Relaxed point defects in PdZr2 (I4/mmm)

Each is one defect in a periodic cell, named by the atoms that it adds and removes. Nearby atoms may have rearranged, and its site needn't be the most stable one. Unless it was free, the lattice is the bulk crystal's, which may come from another functional.

One interstitial H atom (HPd4Zr8), relaxed in r2SCAN with the lattice free:
13
Lattice="-1.6457 1.6457 5.4851 6.6535 -6.6535 0.0441 13.3075 -6.6531 0.0662" pbc="T T T"
Pd 16.535 -10.09 0.097
Pd 6.745 -6.573 0.053
Pd 6.765 -3.424 0.171
Zr 11.632 -8.363 1.681
Zr 1.698 -1.652 1.745
Zr 18.282 -11.644 1.77
Zr 8.348 -5.041 1.847
H 11.637 -6.689 2.817
Zr 6.631 -3.324 3.743
Zr 3.366 -3.321 3.802
Zr 13.335 -6.697 3.909
Zr 9.962 -6.694 3.954
Pd 8.248 -4.908 5.42
